Relaxed structures: I4/mcm CuAl2(110) on F-43m TiCoSb(110)

5 cells of CuAl2(110) on 4 of TiCoSb(110), with [1-10] along [1-10]; the film is strained by −2.5% and −2.5% in the plane and +2.0% along its normal. The learned potential PET-MAD placed the film on the substrate, for up to three pairs of terminations. DFT then relaxed up to 6 Å on each side of the interface, with the rest of the substrate held and the rest of the film rigid, and the same atoms of each slab alone.

The interface (60 Al, 44 Co, 30 Cu, 44 Sb and 44 Ti atoms), relaxed in r2SCAN+rVV10:
222
Lattice="-8.2583 0 0 -4.1292 -11.679 0 0 0 48" pbc="T T F"
Sb -8.262 -8.873 6.975
Sb -4.133 -8.873 6.975
Sb -8.262 -3.033 6.975
Sb -4.133 -3.033 6.975
Co -10.327 -7.383 7.322
Co -6.198 -7.383 7.322
Ti -8.26 -5.928 7.288
Ti -4.13 -5.928 7.288
Co -6.198 -1.543 7.322
Co -2.069 -1.543 7.322
Ti -8.26 -0.089 7.288
Ti -4.13 -0.089 7.288
Ti -10.322 -8.759 9.133
Ti -6.192 -8.759 9.133
Ti -6.192 -2.92 9.133
Ti -2.063 -2.92 9.133
Co -8.261 -10.273 9.203
Co -4.132 -10.273 9.203
Sb -6.196 -5.843 9.249
Sb -2.067 -5.843 9.249
Co -8.261 -4.434 9.203
Co -4.132 -4.434 9.203
Sb -6.196 -0.004 9.249
Sb -2.067 -0.004 9.249
Sb -8.26 -8.769 11.24
Sb -4.131 -8.769 11.24
Sb -8.26 -2.929 11.24
Sb -4.131 -2.929 11.24
Co -10.325 -7.31 11.292
Co -6.195 -7.31 11.292
Ti -8.257 -5.849 11.28
Ti -4.128 -5.849 11.28
Co -6.195 -1.47 11.292
Co -2.066 -1.47 11.292
Ti -8.257 -0.009 11.28
Ti -4.128 -0.009 11.28
Co -8.258 -10.219 13.316
Co -4.129 -10.219 13.316
Ti -10.323 -8.759 13.316
Ti -6.194 -8.759 13.316
Sb -6.194 -5.84 13.316
Sb -2.065 -5.84 13.316
Co -8.258 -4.38 13.316
Co -4.129 -4.38 13.316
Ti -6.194 -2.92 13.316
Ti -2.065 -2.92 13.316
Sb -6.194 0 13.316
Sb -2.065 0 13.316
Sb -8.258 -8.759 15.381
Sb -4.129 -8.759 15.381
Co -10.323 -7.299 15.381
Co -6.194 -7.299 15.381
Ti -8.258 -5.84 15.381
Ti -4.129 -5.84 15.381
Sb -8.258 -2.92 15.381
Sb -4.129 -2.92 15.381
Co -6.194 -1.46 15.381
Co -2.065 -1.46 15.381
Ti -4.129 0 15.381
Ti 0 0 15.381
Co -8.258 -10.219 17.445
Co -4.129 -10.219 17.445
Ti -10.323 -8.759 17.445
Ti -6.194 -8.759 17.445
Sb -6.194 -5.84 17.445
Sb -2.065 -5.84 17.445
Co -8.258 -4.38 17.445
Co -4.129 -4.38 17.445
Ti -6.194 -2.92 17.445
Ti -2.065 -2.92 17.445
Sb -6.194 0 17.445
Sb -2.065 0 17.445
Sb -8.258 -8.759 19.51
Sb -4.129 -8.759 19.51
Co -10.323 -7.299 19.51
Co -6.194 -7.299 19.51
Ti -8.258 -5.84 19.51
Ti -4.129 -5.84 19.51
Sb -8.258 -2.92 19.51
Sb -4.129 -2.92 19.51
Co -6.194 -1.46 19.51
Co -2.065 -1.46 19.51
Ti -4.129 0 19.51
Ti 0 0 19.51
Co -8.258 -10.219 21.574
Co -4.129 -10.219 21.574
Ti -10.323 -8.759 21.574
Ti -6.194 -8.759 21.574
Sb -6.194 -5.84 21.574
Sb -2.065 -5.84 21.574
Co -8.258 -4.38 21.574
Co -4.129 -4.38 21.574
Ti -6.194 -2.92 21.574
Ti -2.065 -2.92 21.574
Sb -6.194 0 21.574
Sb -2.065 0 21.574
Ti -4.131 -11.675 23.622
Sb -8.261 -8.746 23.597
Sb -4.13 -8.745 23.617
Co -10.323 -7.295 23.633
Ti -8.243 -5.835 23.647
Ti -4.129 -5.834 23.646
Sb -8.258 -2.919 23.629
Sb -4.129 -2.918 23.627
Co -6.194 -1.465 23.648
Co -2.065 -1.466 23.645
Co -6.194 -7.292 23.666
Ti -4.133 -0.003 23.65
Co -8.251 -10.228 25.628
Co -4.148 -10.201 25.638
Ti -10.28 -8.779 25.641
Ti -6.251 -8.759 25.644
Sb -10.395 -11.672 25.712
Sb -6.138 -11.674 25.705
Sb -10.313 -5.849 25.7
Co -8.242 -4.407 25.658
Co -4.103 -4.368 25.699
Ti -6.171 -2.916 25.676
Ti -2.087 -2.912 25.68
Sb -6.156 -5.838 25.771
Sb -4.178 -8.713 27.566
Ti -4.136 -0.085 27.595
Co -10.307 -7.403 27.703
Sb -8.277 -2.957 27.656
Sb -8.228 -8.852 27.788
Ti -8.27 -5.872 27.812
Sb -4.126 -2.928 27.77
Co -6.219 -1.397 27.811
Co -2.061 -1.371 27.816
Ti -3.971 -5.838 27.926
Co -6.2 -7.187 27.969
Ti -0.016 0 28.108
Al -5.956 -4.855 29.609
Al -10.792 -9.123 29.672
Al -9.723 -11.624 29.824
Al -6.862 -11.579 29.832
Al -5.659 -9.107 29.822
Al -10.031 -6.532 29.839
Al -6.946 -2.176 29.967
Al -1.384 -2.128 30.003
Al -7.345 -6.989 30.114
Al -3.297 -4.372 30.123
Al -8.402 -4.521 30.943
Al -4.191 -11.536 31.013
Al -4.336 -6.782 30.991
Al -8.345 -9.225 31.232
Al -4.205 -2.092 31.4
Cu -10.411 -10.339 31.919
Cu -10.487 -7.983 31.917
Cu -6.282 -3.389 31.936
Cu -6.26 -10.347 31.955
Cu -2.146 -3.346 32.031
Cu -6.264 -8.017 32.077
Cu -6.365 -5.696 32.066
Cu -2.222 -5.668 32.114
Cu -6.259 -0.995 32.082
Cu -2.132 -0.982 32.11
Al -4.207 -9.229 32.795
Al -8.324 -2.172 32.786
Al -8.334 -11.454 32.872
Al -8.417 -6.829 32.867
Al -4.277 -4.552 32.88
Al -9.702 -9.172 34.134
Al -11.136 -11.513 34.18
Al -5.541 -11.512 34.2
Al -7.044 -9.185 34.183
Al -2.922 -6.867 34.195
Al -5.567 -6.848 34.204
Al -9.685 -4.517 34.209
Al -7.044 -4.511 34.179
Al -5.555 -2.184 34.186
Al -2.91 -2.172 34.198
Al -8.358 -11.527 35.534
Al -4.229 -9.191 35.534
Al -8.358 -6.856 35.534
Al -4.229 -4.52 35.534
Al -8.358 -2.184 35.534
Cu -10.424 -10.358 36.352
Cu -6.295 -10.358 36.352
Cu -10.425 -8.022 36.352
Cu -6.294 -8.022 36.352
Cu -6.295 -5.687 36.352
Cu -2.165 -5.686 36.352
Cu -6.294 -3.35 36.352
Cu -2.166 -3.351 36.352
Cu -6.295 -1.015 36.352
Cu -2.165 -1.015 36.352
Al -4.229 -11.526 37.152
Al -8.358 -9.19 37.152
Al -4.229 -6.854 37.152
Al -8.358 -4.518 37.152
Al -4.229 -2.182 37.152
Al -9.698 -11.531 38.488
Al -7.019 -11.531 38.487
Al -11.148 -9.195 38.487
Al -5.569 -9.195 38.488
Al -9.698 -6.859 38.488
Al -7.019 -6.859 38.487
Al -5.569 -4.524 38.488
Al -2.89 -4.524 38.487
Al -7.019 -2.188 38.487
Al -1.439 -2.188 38.488
Al -4.226 -11.535 39.854
Al -8.356 -9.199 39.854
Al -4.226 -6.863 39.854
Al -8.356 -4.527 39.854
Al -4.226 -2.192 39.854
Cu -10.422 -10.368 40.623
Cu -6.291 -10.368 40.621
Cu -10.421 -8.032 40.621
Cu -6.293 -8.032 40.623
Cu -6.291 -5.696 40.621
Cu -2.163 -5.696 40.623
Cu -6.292 -3.36 40.623
Cu -2.162 -3.36 40.621
Cu -6.291 -1.024 40.621
Cu -2.163 -1.024 40.623
Al -8.356 -11.536 41.139
Al -4.226 -9.2 41.139
Al -8.356 -6.864 41.139
Al -4.226 -4.529 41.139
Al -8.356 -2.193 41.139

The strained slab of I4/mcm CuAl2(110) alone (60 Al and 30 Cu atoms), relaxed in r2SCAN+rVV10:
90
Lattice="-8.2583 0 0 -4.1292 -11.679 0 0 0 25.6" pbc="T T F"
Al -9.703 -11.53 7.13
Al -6.996 -11.532 7.13
Al -11.126 -9.196 7.13
Al -5.574 -9.195 7.13
Al -9.703 -6.859 7.13
Al -6.996 -6.861 7.13
Al -5.574 -4.523 7.13
Al -2.867 -4.525 7.129
Al -6.996 -2.189 7.13
Al -1.445 -2.187 7.13
Al -4.221 -11.531 8.294
Al -8.35 -9.195 8.294
Al -4.221 -6.859 8.294
Al -8.35 -4.523 8.294
Al -4.221 -2.188 8.294
Cu -10.414 -10.363 9.324
Cu -6.286 -10.363 9.326
Cu -10.415 -8.027 9.326
Cu -6.285 -8.027 9.325
Cu -6.286 -5.691 9.326
Cu -2.156 -5.691 9.324
Cu -6.285 -3.355 9.325
Cu -2.157 -3.355 9.326
Cu -6.286 -1.02 9.326
Cu -2.156 -1.02 9.324
Al -8.35 -11.531 10.063
Al -4.221 -9.195 10.063
Al -8.35 -6.86 10.063
Al -4.221 -4.524 10.063
Al -8.35 -2.188 10.063
Al -11.158 -11.527 11.474
Al -5.541 -11.531 11.474
Al -9.67 -9.195 11.474
Al -7.029 -9.191 11.474
Al -5.541 -6.859 11.474
Al -2.9 -6.856 11.474
Al -9.67 -4.524 11.474
Al -7.029 -4.52 11.474
Al -5.541 -2.188 11.474
Al -2.9 -2.184 11.474
Al -8.348 -11.529 12.815
Al -4.219 -9.193 12.815
Al -8.348 -6.857 12.815
Al -4.219 -4.521 12.815
Al -8.348 -2.185 12.815
Cu -10.414 -10.359 13.633
Cu -6.285 -10.36 13.633
Cu -10.415 -8.024 13.633
Cu -6.284 -8.023 13.633
Cu -6.285 -5.688 13.633
Cu -2.155 -5.688 13.633
Cu -6.285 -3.352 13.633
Cu -2.156 -3.352 13.633
Cu -6.285 -1.016 13.633
Cu -2.155 -1.016 13.633
Al -4.219 -11.527 14.433
Al -8.348 -9.191 14.433
Al -4.219 -6.855 14.433
Al -8.348 -4.519 14.433
Al -4.219 -2.184 14.433
Al -9.688 -11.532 15.769
Al -7.009 -11.532 15.768
Al -11.138 -9.196 15.768
Al -5.559 -9.196 15.769
Al -9.688 -6.861 15.769
Al -7.009 -6.861 15.768
Al -5.559 -4.525 15.769
Al -2.88 -4.525 15.768
Al -7.009 -2.189 15.768
Al -1.429 -2.189 15.769
Al -4.217 -11.536 17.135
Al -8.346 -9.2 17.135
Al -4.217 -6.865 17.135
Al -8.346 -4.529 17.135
Al -4.217 -2.193 17.135
Cu -10.412 -10.369 17.904
Cu -6.282 -10.369 17.902
Cu -10.411 -8.033 17.902
Cu -6.283 -8.033 17.904
Cu -6.282 -5.697 17.902
Cu -2.153 -5.697 17.904
Cu -6.283 -3.361 17.904
Cu -2.152 -3.362 17.902
Cu -6.282 -1.026 17.902
Cu -2.153 -1.026 17.904
Al -8.346 -11.537 18.42
Al -4.217 -9.201 18.42
Al -8.346 -6.866 18.42
Al -4.217 -4.53 18.42
Al -8.346 -2.194 18.42

The interface (60 Al, 44 Co, 30 Cu, 44 Sb and 44 Ti atoms), relaxed in r2SCAN+rVV10:
222
Lattice="-8.2583 0 0 -4.1292 -11.679 0 0 0 48" pbc="T T F"
Sb -8.262 -8.873 6.956
Sb -4.133 -8.873 6.956
Sb -8.262 -3.033 6.956
Sb -4.133 -3.033 6.956
Co -10.327 -7.383 7.302
Co -6.198 -7.383 7.302
Ti -8.26 -5.928 7.269
Ti -4.13 -5.928 7.269
Co -6.198 -1.543 7.302
Co -2.069 -1.543 7.302
Ti -8.26 -0.089 7.269
Ti -4.13 -0.089 7.269
Ti -10.322 -8.759 9.114
Ti -6.192 -8.759 9.114
Ti -6.192 -2.92 9.114
Ti -2.063 -2.92 9.114
Co -8.261 -10.273 9.183
Co -4.132 -10.273 9.183
Sb -6.196 -5.843 9.23
Sb -2.067 -5.843 9.23
Co -8.261 -4.434 9.183
Co -4.132 -4.434 9.183
Sb -6.196 -0.004 9.23
Sb -2.067 -0.004 9.23
Sb -8.26 -8.769 11.221
Sb -4.131 -8.769 11.221
Sb -8.26 -2.929 11.221
Sb -4.131 -2.929 11.221
Co -10.325 -7.31 11.272
Co -6.195 -7.31 11.272
Ti -8.257 -5.849 11.26
Ti -4.128 -5.849 11.26
Co -6.195 -1.47 11.272
Co -2.066 -1.47 11.272
Ti -8.257 -0.009 11.26
Ti -4.128 -0.009 11.26
Co -8.258 -10.219 13.296
Co -4.129 -10.219 13.296
Ti -10.323 -8.759 13.296
Ti -6.194 -8.759 13.296
Sb -6.194 -5.84 13.296
Sb -2.065 -5.84 13.296
Co -8.258 -4.38 13.296
Co -4.129 -4.38 13.296
Ti -6.194 -2.92 13.296
Ti -2.065 -2.92 13.296
Sb -6.194 0 13.296
Sb -2.065 0 13.296
Sb -8.258 -8.759 15.361
Sb -4.129 -8.759 15.361
Co -10.323 -7.299 15.361
Co -6.194 -7.299 15.361
Ti -8.258 -5.84 15.361
Ti -4.129 -5.84 15.361
Sb -8.258 -2.92 15.361
Sb -4.129 -2.92 15.361
Co -6.194 -1.46 15.361
Co -2.065 -1.46 15.361
Ti -4.129 0 15.361
Ti 0 0 15.361
Co -8.258 -10.219 17.425
Co -4.129 -10.219 17.425
Ti -10.323 -8.759 17.425
Ti -6.194 -8.759 17.425
Sb -6.194 -5.84 17.425
Sb -2.065 -5.84 17.425
Co -8.258 -4.38 17.425
Co -4.129 -4.38 17.425
Ti -6.194 -2.92 17.425
Ti -2.065 -2.92 17.425
Sb -6.194 0 17.425
Sb -2.065 0 17.425
Sb -8.258 -8.759 19.49
Sb -4.129 -8.759 19.49
Co -10.323 -7.299 19.49
Co -6.194 -7.299 19.49
Ti -8.258 -5.84 19.49
Ti -4.129 -5.84 19.49
Sb -8.258 -2.92 19.49
Sb -4.129 -2.92 19.49
Co -6.194 -1.46 19.49
Co -2.065 -1.46 19.49
Ti -4.129 0 19.49
Ti 0 0 19.49
Co -8.258 -10.219 21.555
Co -4.129 -10.219 21.555
Ti -10.323 -8.759 21.555
Ti -6.194 -8.759 21.555
Sb -6.194 -5.84 21.555
Sb -2.065 -5.84 21.555
Co -8.258 -4.38 21.555
Co -4.129 -4.38 21.555
Ti -6.194 -2.92 21.555
Ti -2.065 -2.92 21.555
Sb -6.194 0 21.555
Sb -2.065 0 21.555
Ti -12.373 -11.671 23.605
Ti -8.269 -11.671 23.606
Sb -8.244 -8.745 23.609
Sb -4.142 -8.745 23.609
Co -10.322 -7.297 23.6
Ti -8.24 -5.83 23.627
Ti -4.144 -5.83 23.627
Sb -8.257 -2.911 23.608
Sb -4.128 -2.911 23.608
Co -2.064 -1.455 23.599
Co -6.193 -1.445 23.622
Co -6.193 -7.281 23.661
Sb -6.189 -11.629 25.605
Ti -10.322 -8.742 25.609
Sb -2.06 -5.784 25.627
Sb -10.321 -11.64 25.68
Co -8.241 -10.21 25.668
Co -4.139 -10.209 25.666
Ti -6.193 -8.724 25.729
Co -8.239 -4.374 25.661
Co -4.139 -4.374 25.659
Ti -6.192 -2.899 25.656
Ti -2.064 -2.885 25.668
Sb -6.189 -5.823 25.759
Co -10.32 -7.286 27.541
Co -2.066 -1.439 27.581
Sb -8.326 -8.779 27.733
Sb -4.057 -8.779 27.729
Sb -8.213 -2.915 27.706
Sb -4.173 -2.917 27.708
Co -6.191 -1.34 27.736
Ti -4.048 -0.041 27.707
Ti -0.074 -0.042 27.714
Ti -8.34 -5.883 27.838
Ti -4.032 -5.88 27.841
Co -6.194 -7.239 27.895
Al -6.184 -4.959 29.512
Al -10.312 -11.541 29.592
Al -6.177 -9.182 29.599
Al -2.047 -2.359 29.732
Al -10.308 -6.779 29.791
Cu -8.253 -10.411 30.14
Cu -4.105 -10.407 30.145
Cu -8.171 -3.518 30.261
Cu -4.178 -3.529 30.259
Cu -8.178 -1.122 30.272
Cu -4.177 -1.129 30.257
Cu -8.252 -8.07 30.386
Cu -4.104 -8.07 30.386
Cu -8.228 -5.782 30.569
Cu -4.134 -5.787 30.573
Al -6.179 -11.571 30.826
Al -10.306 -9.288 31.171
Al -6.175 -2.351 31.157
Al -6.181 -7 31.326
Al -2.046 -4.546 31.252
Al -11.632 -11.608 32.426
Al -8.969 -11.598 32.418
Al -8.961 -2.267 32.414
Al -3.397 -2.282 32.416
Al -7.5 -9.297 32.459
Al -4.839 -9.295 32.464
Al -3.375 -6.952 32.591
Al -8.984 -6.943 32.589
Al -7.492 -4.605 32.578
Al -4.853 -4.606 32.585
Al -6.172 -11.576 33.682
Al -10.303 -9.295 33.837
Al -6.177 -2.283 33.841
Al -2.047 -4.587 33.909
Al -6.171 -6.941 33.974
Cu -8.26 -1.096 34.605
Cu -4.089 -1.091 34.602
Cu -8.223 -10.451 34.653
Cu -4.117 -10.455 34.657
Cu -8.242 -8.124 34.676
Cu -4.104 -8.127 34.679
Cu -8.244 -5.768 34.721
Cu -4.1 -5.769 34.726
Cu -8.245 -3.422 34.681
Cu -4.105 -3.419 34.682
Al -10.303 -11.611 35.515
Al -6.173 -9.275 35.515
Al -10.303 -6.939 35.515
Al -6.173 -4.603 35.515
Al -2.044 -2.268 35.515
Al -7.496 -11.614 36.836
Al -4.848 -11.614 36.834
Al -8.978 -9.278 36.834
Al -3.367 -9.278 36.836
Al -7.496 -6.942 36.836
Al -4.848 -6.942 36.834
Al -8.978 -4.606 36.834
Al -3.367 -4.606 36.836
Al -7.496 -2.271 36.836
Al -4.848 -2.271 36.834
Al -10.307 -11.619 38.22
Al -6.178 -9.284 38.22
Al -10.307 -6.948 38.22
Al -6.178 -4.612 38.22
Al -2.049 -2.276 38.22
Cu -8.245 -10.449 38.967
Cu -4.112 -10.447 38.965
Cu -8.241 -8.112 38.965
Cu -4.115 -8.113 38.967
Cu -8.245 -5.777 38.967
Cu -4.112 -5.776 38.965
Cu -8.241 -3.44 38.965
Cu -4.115 -3.441 38.967
Cu -8.245 -1.105 38.967
Cu -4.112 -1.104 38.965
Al -6.178 -11.616 39.944
Al -10.307 -9.28 39.944
Al -6.178 -6.944 39.944
Al -2.049 -4.608 39.944
Al -6.178 -2.273 39.944
Al -11.663 -11.617 41.146
Al -8.951 -11.62 41.15
Al -7.534 -9.281 41.146
Al -4.822 -9.284 41.15
Al -8.951 -6.948 41.15
Al -3.405 -6.945 41.146
Al -7.534 -4.609 41.146
Al -4.822 -4.612 41.15
Al -8.951 -2.277 41.15
Al -3.405 -2.274 41.146

The strained slab of I4/mcm CuAl2(110) alone (60 Al and 30 Cu atoms), relaxed in r2SCAN+rVV10:
90
Lattice="-8.2583 0 0 -4.1292 -11.679 0 0 0 25.6" pbc="T T F"
Al -10.297 -11.583 7.01
Al -6.168 -9.248 7.01
Al -10.297 -6.912 7.01
Al -6.168 -4.576 7.01
Al -2.038 -2.24 7.01
Cu -8.232 -10.415 7.619
Cu -4.103 -10.416 7.626
Cu -8.232 -8.08 7.627
Cu -4.103 -8.08 7.619
Cu -8.232 -5.744 7.619
Cu -4.103 -5.744 7.627
Cu -8.232 -3.408 7.626
Cu -4.103 -3.408 7.619
Cu -8.232 -1.072 7.619
Cu -4.103 -1.072 7.627
Al -6.168 -11.583 8.413
Al -10.297 -9.248 8.413
Al -6.168 -6.912 8.413
Al -2.038 -4.576 8.413
Al -6.168 -2.24 8.413
Al -11.632 -11.587 9.774
Al -8.961 -11.578 9.774
Al -7.503 -9.251 9.774
Al -4.832 -9.242 9.774
Al -8.961 -6.906 9.774
Al -3.374 -6.915 9.774
Al -7.503 -4.58 9.774
Al -4.832 -4.57 9.774
Al -8.961 -2.235 9.774
Al -3.374 -2.244 9.774
Al -6.168 -11.582 11.116
Al -10.297 -9.246 11.116
Al -6.168 -6.91 11.117
Al -2.038 -4.574 11.116
Al -6.168 -2.239 11.116
Cu -8.232 -10.414 11.942
Cu -4.104 -10.414 11.949
Cu -8.233 -8.078 11.949
Cu -4.103 -8.078 11.942
Cu -8.232 -5.742 11.942
Cu -4.104 -5.742 11.949
Cu -8.233 -3.406 11.948
Cu -4.103 -3.407 11.942
Cu -8.232 -1.071 11.942
Cu -4.104 -1.071 11.949
Al -10.297 -11.581 12.786
Al -6.168 -9.245 12.786
Al -10.297 -6.909 12.786
Al -6.168 -4.574 12.786
Al -2.039 -2.238 12.786
Al -7.49 -11.584 14.107
Al -4.843 -11.584 14.105
Al -8.972 -9.248 14.105
Al -3.361 -9.248 14.107
Al -7.49 -6.912 14.107
Al -4.843 -6.912 14.105
Al -8.972 -4.576 14.105
Al -3.361 -4.576 14.107
Al -7.49 -2.241 14.107
Al -4.843 -2.241 14.105
Al -10.302 -11.589 15.491
Al -6.173 -9.254 15.491
Al -10.302 -6.918 15.491
Al -6.173 -4.582 15.491
Al -2.043 -2.246 15.491
Cu -8.239 -10.419 16.238
Cu -4.106 -10.418 16.236
Cu -8.235 -8.082 16.236
Cu -4.11 -8.083 16.238
Cu -8.239 -5.747 16.238
Cu -4.106 -5.746 16.236
Cu -8.235 -3.41 16.236
Cu -4.11 -3.411 16.238
Cu -8.239 -1.075 16.238
Cu -4.106 -1.074 16.236
Al -6.172 -11.586 17.215
Al -10.301 -9.25 17.215
Al -6.172 -6.914 17.215
Al -2.043 -4.578 17.215
Al -6.172 -2.243 17.215
Al -11.657 -11.587 18.416
Al -8.946 -11.59 18.42
Al -7.528 -9.251 18.416
Al -4.817 -9.254 18.42
Al -8.946 -6.918 18.42
Al -3.399 -6.915 18.416
Al -7.528 -4.58 18.416
Al -4.817 -4.582 18.42
Al -8.946 -2.247 18.42
Al -3.399 -2.244 18.416
